Relaxed structures: InAs/In0.8125Al0.1875As on InP(001)

Each layer is strained to the substrate's lattice, and an alloy is one quasirandom cell.

A superlattice of the two layers (Al5As48In43), relaxed in r2SCAN:
96
Lattice="8.3226 0 0 0 8.3226 0 0 0 37.3238" pbc="T T T"
In 4.181 4.191 0.815
In 8.3 4.187 0.803
In 4.181 8.295 0.806
In 8.302 8.294 0.76
As 2.068 8.298 2.344
As 2.076 4.185 2.362
As 6.244 4.167 2.407
As 6.254 8.316 2.388
In 2.077 2.075 3.916
In 6.245 2.075 3.965
In 2.077 6.247 3.963
In 6.246 6.247 3.977
As 0.013 2.08 5.527
As 4.148 2.078 5.522
As 0.004 6.243 5.549
As 4.157 6.244 5.542
In 0.004 0.006 7.117
In 4.157 0.005 7.115
In 0.003 4.156 7.116
In 4.158 4.156 7.113
As 2.08 0.001 8.696
As 6.242 0.002 8.691
As 2.08 4.161 8.699
As 6.243 4.16 8.694
In 2.077 2.078 10.275
In 6.245 2.078 10.275
In 2.077 6.245 10.276
In 6.245 6.245 10.275
As 4.16 2.079 11.845
As 0.001 2.069 11.86
As 4.159 6.244 11.851
As 0.002 6.254 11.866
In 4.156 0.004 13.428
In 0.006 4.158 13.425
In 4.156 4.158 13.421
In 0.005 0.004 13.468
As 2.102 0.014 15.044
As 6.221 0.005 15.023
As 2.082 4.147 15.009
As 6.241 4.157 14.987
In 2.105 2.096 16.636
In 6.221 2.097 16.588
In 2.103 6.226 16.585
In 6.22 6.226 16.572
As 8.317 6.255 18.114
As 8.3 2.066 18.16
As 4.189 2.183 18.242
As 4.168 6.138 18.196
Al 4.184 4.182 19.68
In 8.294 4.181 19.686
In 4.185 8.302 19.68
In 8.29 8.301 19.732
As 2.182 4.166 21.096
As 2.099 0 21.231
As 6.136 4.266 21.2
As 6.212 8.218 21.334
In 2.125 2.126 22.73
In 6.203 2.119 22.732
In 2.118 6.202 22.738
Al 6.202 6.202 22.742
As 0.005 2.088 24.24
As 8.224 6.223 24.151
As 4.26 6.135 24.272
As 4.163 2.183 24.363
Al 4.177 4.179 25.778
In 8.309 4.179 25.782
In 4.175 8.3 25.776
In 8.307 8.296 25.775
As 2.186 4.175 27.224
As 6.137 4.163 27.247
As 2.09 8.315 27.344
As 6.232 0 27.367
In 2.125 2.124 28.878
In 6.204 2.122 28.881
In 2.124 6.205 28.876
In 6.201 6.202 28.878
As 8.316 2.102 30.406
As 0 6.219 30.381
As 4.176 2.187 30.538
As 4.163 6.139 30.516
In 8.297 8.307 31.945
Al 4.18 4.178 31.992
In 8.301 4.175 31.99
In 4.181 8.311 31.983
As 2.18 4.164 33.413
As 2.067 0.003 33.495
As 6.141 4.261 33.503
As 6.25 8.225 33.584
In 2.099 2.107 35.024
In 6.225 2.102 35.018
In 2.096 6.222 35.026
Al 6.226 6.223 35.014
As 4.267 6.24 36.503
As 8.217 6.217 36.468
As -0.001 2.101 36.57
As 4.163 2.084 36.608
